Relaxed surfaces of Ta3Mo3N4 (P4mm)

Miller indices refer to the conventional cell with roughly a = 3.0 Å, c = 12.7 Å. A slab's termination, or an adsorbate's site, needn't be the most stable one. Unless it was free, the lattice is the bulk crystal's, which may come from another functional.

A (001) slab (3 Mo, 4 N and 3 Ta atoms), relaxed in r2SCAN+rVV10 with the first 4 atoms held:
10
Lattice="3.0238 0 0 0 3.0238 0 0 0 25.6118" pbc="T T F"
Ta 0 0 11.512
N 1.512 1.512 11.907
N 0 0 13.778
Ta 1.512 1.512 14.132
N 1.512 1.512 7.424
Ta 0 0 7.831
Mo 1.512 1.512 9.668
Mo 0 0 16.055
Mo 1.512 1.512 17.899
N 0 0 18.167

A (110) slab (15 Mo, 20 N and 15 Ta atoms), relaxed in r2SCAN+rVV10 with the first 10 atoms held:
50
Lattice="4.2762 0 0 0 12.5785 0 0 0 23.4525" pbc="T T F"
Ta 0 -0.001 11.726
Mo 2.138 1.849 11.726
Ta 0 3.683 11.726
N 2.138 4.078 11.726
N 0 5.949 11.726
Ta 2.138 6.303 11.726
Mo 0 8.2 11.726
Mo 2.138 9.987 11.726
N 0 10.333 11.726
N 2.138 12.199 11.726
N 2.138 3.97 7.274
N 0 6.014 7.302
N 0 10.224 7.311
N 2.138 12.331 7.279
Mo 2.138 1.839 7.511
Ta 0 3.862 7.535
Ta 2.138 6.073 7.547
Ta 0 12.34 7.533
Mo 0 8.168 7.57
Mo 2.138 10.182 7.641
Ta 2.138 0.02 9.584
Mo 0 1.849 9.552
Ta 2.138 3.682 9.578
N 0 4.087 9.571
N 2.138 5.945 9.582
Ta 0 6.329 9.557
Mo 2.138 8.208 9.607
Mo 0 9.979 9.56
N 2.138 10.362 9.629
N 0 12.188 9.56
Mo 2.138 8.208 13.845
N 2.138 10.362 13.824
Ta 2.138 0.02 13.869
Mo 0 1.849 13.9
Ta 2.138 3.682 13.874
N 0 4.087 13.881
N 2.138 5.945 13.87
Ta 0 6.329 13.895
Mo 0 9.979 13.893
N 0 12.188 13.892
Mo 2.138 10.182 15.811
Mo 2.138 1.839 15.942
Ta 0 3.862 15.918
Ta 2.138 6.073 15.905
Mo 0 8.168 15.882
Ta 0 12.34 15.919
N 0 10.224 16.142
N 2.138 3.97 16.178
N 0 6.014 16.15
N 2.138 12.331 16.173

A (211) slab (24 Mo, 32 N and 24 Ta atoms), relaxed in r2SCAN+rVV10 with the first 32 atoms held:
80
Lattice="6.7613 0 0 -2.7045 12.651 0 0 0 25.2639" pbc="T T F"
Mo 5.409 4.787 10.622
Mo 0.676 11.173 10.615
N 5.409 2.667 10.85
N 0.676 8.958 10.854
Ta 5.409 0.434 11.09
Ta 0.676 6.746 11.091
Mo 0.676 3.082 11.485
Ta 2.705 9.423 11.484
N 0.676 0.883 11.722
N 2.705 7.17 11.726
Mo 2.705 4.931 11.966
Mo -2.028 11.318 11.96
N 2.705 2.811 12.194
N 4.733 9.102 12.198
Ta 2.705 0.579 12.434
Ta 4.733 6.89 12.436
Mo 4.733 3.227 12.83
Ta 0 9.567 12.828
N 4.733 1.028 13.066
N 0 7.315 13.07
Mo 0 5.076 13.311
Mo 2.028 11.463 13.304
N 0 2.956 13.539
N 2.028 9.247 13.543
Ta 0 0.724 13.779
Ta 2.028 7.035 13.78
Mo 2.028 3.371 14.174
Ta 4.057 9.712 14.173
N 2.028 1.172 14.411
N 4.057 7.459 14.415
Mo -0.676 11.607 14.649
Mo 4.057 5.22 14.655
N 2.134 0.207 7.599
N 4.176 6.583 7.668
Ta 4.153 8.63 7.677
Mo 2.244 2.266 7.808
N 4.25 2.434 7.91
N -0.621 8.715 7.981
Mo -0.78 10.926 7.966
Mo 3.999 4.536 8.059
Ta 4.085 0.306 8.519
Ta -0.637 6.545 8.533
Ta 1.245 9.136 8.81
Mo 6.014 2.831 8.873
N 6.085 0.551 9.015
N 1.365 6.851 8.973
Mo 3.408 11.017 9.185
Mo 1.351 4.645 9.276
N 1.31 2.521 9.511
N 3.329 8.809 9.506
Ta 1.282 0.31 9.676
Ta 3.288 6.602 9.692
Mo 3.406 2.923 10.131
Ta -1.367 9.238 10.143
N 3.385 0.737 10.379
N -1.365 7.019 10.381
N 4.094 3.09 14.863
N -0.67 9.411 14.892
Ta 4.071 0.901 15.121
Ta -0.671 7.237 15.135
Mo -0.548 3.527 15.523
Ta 1.424 9.858 15.574
N 6.141 1.329 15.758
N 1.402 7.618 15.755
Mo 1.351 5.387 16.011
Mo 3.378 11.762 16.066
N 1.325 3.259 16.307
N 3.366 9.58 16.293
Ta 3.495 7.389 16.448
Ta 1.465 0.995 16.454
Mo 3.318 3.588 16.65
Ta -1.382 9.921 16.752
Mo 5.497 5.554 17.186
N 3.332 1.376 17.281
N -1.419 7.747 17.31
Mo 0.793 11.863 17.265
N 5.277 3.567 17.534
Ta 5.291 1.557 17.557
Ta 0.574 7.805 17.579
N 0.558 9.848 17.632

A (213) slab (24 Mo, 32 N and 24 Ta atoms), relaxed in r2SCAN+rVV10 with the first 32 atoms held:
80
Lattice="6.7613 0 0 -1.3523 13.2165 0 0 0 25.2664" pbc="T T F"
Mo 6.085 0.938 10.708
Mo 5.409 7.487 10.727
Ta 1.352 2.906 10.784
Ta 0.676 9.501 10.788
N 3.381 3.474 11.311
N 2.705 10.045 11.323
N 5.409 5.458 11.381
N 4.733 12.033 11.392
Mo 0.676 5.994 11.919
Ta 0 12.617 11.914
Mo 3.381 1.353 11.995
Mo 2.705 7.903 12.014
Ta 5.409 3.321 12.071
Ta 4.733 9.916 12.075
N 0.676 3.889 12.598
N 0 10.461 12.61
N 2.705 5.873 12.668
N 2.028 12.448 12.679
Mo 4.733 6.409 13.206
Ta 4.057 13.032 13.201
Mo 0.676 1.768 13.282
Mo 0 8.318 13.301
Ta 2.705 3.736 13.358
Ta 2.028 10.331 13.362
N 4.733 4.304 13.885
N 4.057 10.876 13.897
N 0 6.288 13.955
N -0.676 12.863 13.966
Ta 2.705 0.231 14.488
Mo 2.028 6.825 14.493
Mo 4.733 2.183 14.569
Mo 4.057 8.733 14.588
N 5.042 1.829 7.555
N -0.596 10.71 7.637
Mo 4.56 0.111 8.218
Ta 0.034 2.292 8.334
Mo 4.07 6.703 8.343
Ta -0.665 8.808 8.347
Ta 1.268 11.105 8.256
Mo 2.146 4.607 8.45
N 2.081 2.48 8.626
N 4.194 4.651 8.612
N 1.415 9.039 8.606
N 3.359 11.21 8.739
Ta 5.318 11.77 9.223
Mo 2.108 0.511 9.367
Ta 4.05 2.572 9.372
Mo 6.042 5.185 9.381
Mo 1.365 7.059 9.437
Ta 3.3 9.14 9.452
N 6.092 3.062 10.05
N 5.373 9.632 10.054
N 0.649 11.6 10.097
N 1.306 5.031 10.166
Mo 3.41 5.547 10.608
Ta 2.709 12.162 10.661
Ta -0.006 4.164 14.638
Ta -0.697 10.795 14.626
N 2.041 4.724 15.127
N 4.067 6.675 15.185
N 1.372 11.313 15.169
N 4.764 0.055 15.253
Ta 0.049 0.648 15.833
Mo 1.316 9.148 15.807
Ta 4.102 4.64 15.913
Mo -0.693 7.21 15.871
Mo 2.021 2.641 15.973
Ta 3.459 11.159 16.047
N 5.411 11.707 16.55
N 1.982 0.616 16.645
N 6.04 5.111 16.588
N 1.264 7.227 16.615
Ta 1.27 5.148 16.928
Mo 3.333 7.437 16.866
Ta 4.039 0.775 17.009
Mo 5.842 2.913 16.956
Mo 5.549 9.558 16.999
Ta 0.713 11.75 17.006
N 5.023 7.835 17.677
N 2.59 12.129 17.69

A (212) slab (24 Mo, 32 N and 24 Ta atoms), relaxed in r2SCAN+rVV10 with the first 30 atoms held:
80
Lattice="6.7613 0 0 1.3523 12.866 0 0 0 25.2709" pbc="T T F"
Mo 2.028 12.053 10.742
N 6.761 7.903 10.943
Ta 2.705 1.138 11.014
Mo 4.733 3.813 11.131
N 2.028 9.874 11.211
Mo 6.761 5.702 11.416
N 4.733 1.65 11.596
Ta 2.028 7.699 11.678
Ta 4.057 10.402 11.789
N 6.761 3.617 11.864
Mo 6.085 12.337 12.064
Ta 6.761 1.422 12.336
N 4.057 8.187 12.265
Mo 2.028 4.097 12.453
N 6.085 10.158 12.533
Mo 4.057 5.986 12.738
N 2.028 1.934 12.918
Ta 6.085 7.983 13
Ta 1.352 10.687 13.111
N 4.057 3.901 13.186
Mo 3.381 12.621 13.386
N 1.352 8.472 13.587
Ta 4.057 1.706 13.658
Mo 6.085 4.381 13.775
N 3.381 10.442 13.855
Mo 1.352 6.27 14.06
N 6.085 2.218 14.24
Ta 3.381 8.267 14.322
Ta 5.409 10.971 14.433
N 1.352 4.186 14.508
N 6.377 0.388 7.713
Mo 1.44 4.886 7.701
N 1.536 2.859 7.896
Ta 3.375 6.834 7.936
Ta 5.355 9.296 8.043
N 5.446 7.203 8.111
Mo 7.293 11.467 8.173
Ta 1.381 0.902 8.395
N 7.413 9.326 8.41
Mo 3.415 3.241 8.722
N 3.444 1.036 8.933
Mo 5.488 5.175 8.853
Ta 7.352 7.26 8.955
Ta 2.58 9.785 9.103
N 5.443 3.101 9.167
Mo 4.755 11.77 9.337
Ta 5.397 0.896 9.605
N 2.663 7.591 9.653
Mo 0.611 3.513 9.815
N 4.666 9.605 9.899
N 0.692 1.359 10.244
Mo 2.677 5.423 10.16
Ta 4.734 7.451 10.353
Ta 6.739 10.069 10.481
N 2.683 3.315 10.581
Mo 6.103 0.059 14.758
Ta 1.365 2.023 14.929
N 5.421 8.774 14.911
Mo 3.405 4.642 15.047
N 7.432 10.722 15.19
Mo 5.398 6.589 15.343
N 3.408 2.497 15.548
N 5.469 4.516 15.828
Ta 7.473 8.481 15.763
Ta 2.715 11.177 15.841
Mo 3.28 0.347 16.135
Ta 5.498 2.359 16.311
N 2.689 8.948 16.318
Mo 0.817 4.981 16.374
N 4.674 11.088 16.56
Mo 2.758 6.813 16.7
Ta 4.777 8.932 16.821
N 0.652 2.821 16.959
Ta 6.758 11.308 17.024
Mo 0.872 0.673 17.263
Ta 2.661 3.105 17.333
Mo 4.486 5.116 17.445
N 6.622 9.334 17.452
N 1.785 11.772 17.743
N 2.397 5.155 17.827

A (210) slab (24 Mo, 32 N and 24 Ta atoms), relaxed in r2SCAN+rVV10 with the first 30 atoms held:
80
Lattice="6.7613 0 0 0 12.5785 0 0 0 25.042" pbc="T T F"
Ta 4.057 0.001 10.831
N 4.057 2.246 10.831
Mo 4.057 4.378 10.831
N 4.057 6.63 10.831
Ta 4.057 8.896 10.831
N 6.085 0.379 11.507
Mo 6.085 2.591 11.507
Ta 6.085 6.276 11.507
N 6.085 8.5 11.507
Mo 6.085 10.729 11.507
Ta 1.352 0.001 12.183
N 1.352 2.246 12.183
Mo 1.352 4.378 12.183
N 1.352 6.63 12.183
Ta 1.352 8.896 12.183
N 3.381 0.379 12.859
Mo 3.381 2.591 12.859
Ta 3.381 6.276 12.859
N 3.381 8.5 12.859
Mo 3.381 10.729 12.859
Ta 5.409 0.001 13.535
N 5.409 2.246 13.535
Mo 5.409 4.378 13.535
N 5.409 6.63 13.535
Ta 5.409 8.896 13.535
N 0.676 0.379 14.211
Mo 0.676 2.591 14.211
Ta 0.676 6.276 14.211
N 0.676 8.5 14.211
Mo 0.676 10.729 14.211
N 0.75 0.179 7.338
N 0.778 8.625 7.407
Mo 0.633 10.766 7.542
Ta 0.809 6.59 7.641
Mo 0.904 2.167 7.706
N 2.897 2.382 7.88
N 2.79 6.598 7.938
Ta 2.734 0.167 8.24
Mo 2.651 4.425 8.215
Ta 2.718 8.878 8.227
N 4.741 8.551 8.727
N 4.739 0.326 8.754
Ta 4.626 6.362 8.842
Mo 4.817 10.745 8.777
Mo 4.668 2.572 8.927
Ta 6.703 0.036 9.425
N 6.729 2.253 9.428
Mo 6.709 4.394 9.401
Ta 6.689 8.887 9.429
N 6.714 6.643 9.472
N 2.04 0.385 10.141
Mo 2.034 2.592 10.119
Ta 2.014 6.315 10.127
N 2.027 8.519 10.14
Mo 2.034 10.737 10.126
N 2.745 2.248 14.839
Mo 2.725 4.389 14.85
Ta 2.727 0.029 14.908
N 2.717 6.637 14.885
Ta 2.723 8.879 14.915
N 4.774 0.407 15.57
Mo 4.846 2.623 15.598
Ta 4.81 6.285 15.634
N 4.768 8.507 15.576
Mo 4.793 10.741 15.689
Ta 0.092 0.064 16.189
Mo 6.758 4.397 16.175
Ta 0.085 8.799 16.196
N 6.743 2.272 16.322
N 6.751 6.585 16.319
Mo 2 2.467 16.674
Ta 2.023 6.464 16.778
Mo 2.062 10.724 16.884
N 1.953 0.238 17.119
N 1.948 8.614 17.141
Ta 3.917 0.377 17.409
Mo 3.911 4.451 17.393
Ta 3.939 8.583 17.445
N 3.935 2.381 17.578
N 3.967 6.574 17.649

A (112) slab (18 Mo, 24 N and 18 Ta atoms), relaxed in r2SCAN+rVV10 with the first 22 atoms held:
60
Lattice="4.2762 0 0 0 13.2855 0 0 0 28.4695" pbc="T T F"
Mo 0 5.011 12.236
Mo 0 11.596 12.216
Ta 2.138 0.046 12.806
Mo 2.138 6.703 12.811
N 0 0.42 12.933
N 0 7.03 12.922
N 2.138 2.191 13.535
N 2.138 8.797 13.523
Ta 0 2.527 13.649
Ta 0 9.156 13.645
Mo 2.138 10.907 14.24
Mo 2.138 4.323 14.26
Mo 0 6.015 14.835
Ta 0 12.643 14.83
N 2.138 6.342 14.947
N 2.138 13.017 14.958
N 0 8.109 15.547
N 0 1.503 15.56
Ta 2.138 1.838 15.674
Ta 2.138 8.467 15.669
Mo 0 3.635 16.285
Mo 0 10.219 16.265
N 0 11.129 7.554
Ta 2.138 11.387 7.796
Mo 0 13.117 8.289
N 0 1.884 8.67
Ta 2.138 1.655 8.901
N 2.138 3.743 9.359
N 2.138 10.22 9.446
Ta 0 3.738 9.623
Ta 0 10.499 9.582
Mo 2.138 12.33 10.207
Mo 2.138 5.642 10.319
Ta 0 0.795 10.792
N 2.138 7.656 10.817
N 2.138 1.163 10.888
Mo 0 7.319 10.891
N 0 2.899 11.489
N 0 9.466 11.493
Ta 2.138 9.763 11.538
Ta 2.138 3.246 11.62
Mo 2.138 5.389 16.903
Ta 2.138 11.932 16.854
N 0 5.677 16.97
N 0 12.293 17
N 2.138 0.765 17.584
N 2.138 7.481 17.61
Ta 0 7.808 17.626
Ta 0 1.099 17.686
Mo 2.138 2.93 18.26
Mo 2.138 9.539 18.264
Mo 0 4.713 18.916
Ta 0 11.433 18.858
N 2.138 4.972 18.969
N 2.138 11.441 19.156
Ta 2.138 0.227 19.551
N 0 0.061 19.777
Mo 0 2.185 20.108
Mo 2.138 3.904 20.623
N 0 4.024 20.919

A (213) slab (24 Mo, 32 N and 24 Ta atoms), relaxed in r2SCAN+rVV10 with the first 30 atoms held:
80
Lattice="6.7613 0 0 -1.3523 13.2165 0 0 0 24.673" pbc="T T F"
Mo 3.381 5.579 10.632
Ta 2.705 12.202 10.627
Mo 6.085 0.938 10.708
Mo 5.409 7.487 10.727
Ta 1.352 2.906 10.784
Ta 0.676 9.501 10.788
N 3.381 3.474 11.311
N 2.705 10.045 11.323
N 5.409 5.458 11.381
N 4.733 12.033 11.392
Mo 0.676 5.994 11.919
Ta 0 12.617 11.914
Mo 3.381 1.353 11.995
Mo 2.705 7.903 12.014
Ta 5.409 3.321 12.071
Ta 4.733 9.916 12.075
N 0.676 3.889 12.598
N 0 10.461 12.61
N 2.705 5.873 12.668
N 2.028 12.448 12.679
Mo 4.733 6.409 13.206
Ta 4.057 13.032 13.201
Mo 0.676 1.768 13.282
Mo 0 8.318 13.301
Ta 2.705 3.736 13.358
Ta 2.028 10.331 13.362
N 4.733 4.304 13.885
N 4.057 10.876 13.897
N 0 6.288 13.955
N -0.676 12.863 13.966
N 5.012 1.852 7.544
N 4.303 8.403 7.551
N -0.551 10.818 7.622
N 0.189 4.331 7.725
Mo 4.575 0.135 8.206
Ta 0.012 2.391 8.242
Mo 3.919 6.702 8.317
Ta -0.696 8.902 8.253
Ta 1.304 11.148 8.257
Mo 2.049 4.514 8.432
N 2.089 2.43 8.618
N 4.127 4.646 8.73
N 1.402 9.113 8.672
N 3.392 11.246 8.746
Ta 5.343 11.813 9.229
Mo 6.014 5.228 9.289
Mo 2.113 0.541 9.364
Ta 4.065 2.576 9.405
Ta 3.366 9.153 9.403
Mo 1.382 7.137 9.5
N 6.1 3.08 10.034
N 5.417 9.652 10.029
N 0.662 11.617 10.097
N 1.317 5.066 10.169
Ta 2.698 0.199 14.496
Mo 2.028 6.815 14.515
Mo 4.045 8.75 14.52
Mo 4.768 2.199 14.596
Ta 0.006 4.206 14.644
Ta -0.693 10.787 14.674
N 4.783 0.096 15.235
N 2.08 4.722 15.154
N 4.132 6.724 15.203
N 1.393 11.296 15.157
Ta 0.067 0.591 15.865
Mo 2.027 2.612 15.946
Ta 4.159 4.658 15.94
Mo -0.64 7.343 15.863
Mo 1.359 9.188 15.874
Ta 3.47 11.201 15.958
N 6.077 5.172 16.594
N 1.979 0.611 16.715
N 1.251 7.267 16.692
N 5.389 11.696 16.656
Mo 3.322 7.607 16.779
Ta 4.03 0.934 16.914
Ta 1.314 5.208 16.936
Mo 6.021 2.978 16.98
Mo 5.349 9.467 16.974
Ta 0.656 11.753 16.966

A (114) slab (18 Mo, 24 N and 18 Ta atoms), relaxed in r2SCAN+rVV10 with the first 33 atoms held:
60
Lattice="4.2762 0 0 0 15.2106 0 0 0 29.7636" pbc="T T F"
N 2.138 11.37 11.724
Mo 0 8.325 12.239
Mo 2.138 0.77 12.274
N 2.138 5.279 12.754
N 0 12.917 12.776
Ta 0 5.592 12.967
Ta 2.138 13.21 12.975
Mo 0 2.248 13.279
Ta 2.138 9.841 13.27
N 2.138 2.534 13.473
N 0 10.168 13.493
Mo 2.138 7.123 14.008
Mo 0 14.779 14.042
N 0 4.077 14.523
N 2.138 11.714 14.544
Ta 2.138 4.39 14.735
Ta 0 12.007 14.743
Mo 2.138 1.046 15.047
Ta 0 8.639 15.038
N 0 1.331 15.241
N 2.138 8.965 15.261
Mo 0 5.92 15.776
Mo 2.138 13.577 15.81
N 2.138 2.875 16.291
N 0 10.512 16.312
Ta 0 3.188 16.503
Ta 2.138 10.805 16.512
Ta 2.138 7.436 16.807
Mo 0 15.054 16.815
N 2.138 0.129 17.009
N 0 7.763 17.029
Mo 2.138 4.718 17.544
Mo 0 12.374 17.578
N 0 9.044 7.663
Ta 2.138 9.243 7.955
Mo 0 10.818 8.863
N 2.138 7.657 9.257
Ta 0 7.978 9.495
N 0 12.697 9.796
Ta 2.138 12.444 9.97
Mo 2.138 9.542 10.501
N 2.138 14.343 10.929
N 0 6.437 11.015
Ta 2.138 6.761 11.24
Ta 0 14.253 11.202
Ta 0 11.082 11.516
N 2.138 9.282 18.074
Ta 0 9.584 18.252
Mo 2.138 13.959 18.517
Ta 0 6.411 18.581
N 0 14.15 18.706
N 2.138 6.337 18.88
Mo 2.138 11.198 19.281
Ta 2.138 8.234 19.815
N 0 8.032 19.978
Mo 0 12.723 20.333
N 2.138 13.046 20.445
Mo 0 10.003 20.874
Mo 2.138 11.566 21.792
N 0 11.591 22.12

A (312) slab (33 Mo, 44 N and 33 Ta atoms), relaxed in r2SCAN+rVV10 with the first 42 atoms held:
110
Lattice="9.562 0 0 3.8248 12.723 0 0 0 25.6925" pbc="T T F"
Mo 4.781 5.047 10.965
Mo 6.693 11.469 10.956
Mo 9.562 3.281 11.234
Ta 11.474 9.657 11.231
N 4.781 2.939 11.286
N 6.693 9.266 11.291
Ta 4.781 0.719 11.623
N 9.562 1.094 11.566
Ta 6.693 7.067 11.625
N 11.474 7.417 11.572
Mo 1.912 5.191 11.91
Mo 3.825 11.613 11.901
N 1.912 3.083 12.231
Mo 6.693 3.424 12.179
N 3.825 9.41 12.236
Ta 8.606 9.801 12.177
N 6.693 1.237 12.511
N 8.606 7.561 12.517
Ta 1.912 0.863 12.568
Ta 3.825 7.21 12.57
Mo 10.518 11.757 12.846
Mo 8.606 5.335 12.856
Mo 3.825 3.568 13.124
Ta 5.737 9.944 13.122
N 8.606 3.226 13.176
N 10.518 9.554 13.181
Ta 8.606 1.007 13.514
N 3.825 1.381 13.457
Ta 10.518 7.354 13.516
N 5.737 7.704 13.463
Mo 5.737 5.478 13.801
Mo 7.65 11.901 13.792
N 5.737 3.37 14.121
Mo 10.518 3.712 14.07
N 7.65 9.697 14.127
Ta 12.431 10.088 14.067
N 0.956 1.525 14.402
N 2.869 7.848 14.408
Ta 5.737 1.151 14.459
Ta 7.65 7.498 14.461
Mo 2.869 5.622 14.746
Mo 4.781 12.044 14.737
Mo 2.265 2.471 7.747
Ta 3.904 8.679 7.687
N 2.149 0.303 7.785
N 4.324 2.531 7.769
N 3.966 6.646 7.794
Mo 3.845 4.536 8.193
Mo 5.636 11.096 8.183
N 5.806 8.87 8.327
Ta 10.538 8.93 8.559
N 8.641 0.517 8.707
N 10.531 6.916 8.736
Mo 8.689 2.529 8.818
Ta 3.892 0.674 8.866
Ta 5.769 6.722 8.933
Mo 12.527 11.236 8.961
Mo 10.549 4.789 9.098
N 1.055 2.63 9.294
Mo 5.583 2.957 9.372
N 2.874 8.925 9.414
Ta 7.576 9.303 9.368
N 5.796 0.739 9.65
N 7.682 7.091 9.635
Ta 1.001 0.455 9.68
Ta 2.855 6.727 9.69
Mo 9.557 11.318 9.921
Mo 7.638 4.921 10.018
Mo 2.891 3.16 10.285
Ta 4.769 9.503 10.301
N 7.539 2.795 10.388
N 9.558 9.12 10.352
Ta 7.592 0.57 10.634
N 2.897 0.949 10.631
Ta 9.498 6.911 10.624
N 4.782 7.273 10.64
N 2.875 3.495 15.052
Mo 7.704 3.863 15.054
N 4.77 9.852 15.064
Ta 9.61 10.244 15.065
N 7.653 1.675 15.343
N 9.56 8.007 15.334
Ta 2.874 1.29 15.395
Ta 4.783 7.664 15.391
Mo 9.554 5.782 15.682
Mo 11.44 12.198 15.757
Mo 4.819 3.99 15.917
Ta 6.704 10.383 15.996
N 9.494 3.68 16.067
N 11.44 10.041 16.059
Ta 9.625 1.455 16.335
N 4.772 1.852 16.285
Ta 11.537 7.865 16.331
N 6.701 8.199 16.288
Mo 6.634 5.921 16.642
Mo 1.848 4.044 16.681
Mo 8.581 12.298 16.7
Ta 3.794 10.441 16.782
N 6.69 3.91 16.996
N 8.601 10.212 16.992
Ta 6.654 1.902 17.112
Ta 8.615 8.212 17.135
N 1.85 1.876 17.358
Mo 3.944 6.085 17.422
N 3.734 8.279 17.383
Mo 5.885 12.443 17.513
N 3.696 4.133 17.848
N 5.599 10.455 17.934
Ta 3.716 2.145 17.994
Ta 5.647 8.421 17.999

A (111) slab (15 Mo, 20 N and 15 Ta atoms), relaxed in r2SCAN+rVV10 with the first 20 atoms held:
50
Lattice="4.2762 0 0 2.1381 12.7589 0 0 0 25.1266" pbc="T T F"
N 2.138 4.79 10.618
Ta 4.276 5.139 10.678
Mo 2.138 7.009 10.996
Mo 4.276 8.771 11.295
N 2.138 9.112 11.353
N 4.276 10.952 11.666
Ta 2.138 11.325 11.729
Mo 2.138 0.39 12.039
Ta 4.276 2.198 12.346
N 2.138 2.587 12.413
N 4.276 4.431 12.726
Ta 2.138 4.781 12.786
Mo 4.276 6.651 13.104
Mo 2.138 8.413 13.403
N 4.276 8.753 13.461
N 2.138 10.594 13.774
Ta 4.276 10.967 13.837
Mo 4.276 0.032 14.147
Ta 2.138 1.839 14.454
N 4.276 2.229 14.521
N 4.276 11.981 7.428
Ta 2.138 12.212 7.668
Mo 2.138 1.253 7.912
N 2.138 3.35 7.98
Ta 4.276 3.147 8.238
N 4.276 5.274 8.376
Ta 2.138 5.332 8.636
Mo 4.276 7.308 8.998
N 4.276 9.378 9.134
Mo 2.138 9.037 9.317
N 2.138 11.292 9.528
Ta 4.276 11.559 9.534
Mo 4.276 0.755 9.932
Ta 2.138 2.598 10.212
N 4.276 2.955 10.283
N 2.138 4.058 14.837
Ta 4.276 4.419 14.9
Mo 2.138 6.313 15.207
N 2.138 8.43 15.519
Mo 4.276 8.148 15.601
Ta 2.138 10.606 15.897
N 4.276 10.329 15.955
Mo 4.276 12.442 16.202
Ta 4.276 1.676 16.497
N 2.138 1.702 16.793
Ta 2.138 3.815 16.856
N 4.276 3.727 17.094
Mo 4.276 5.897 17.108
Mo 2.138 7.805 17.423
N 4.276 7.826 17.71
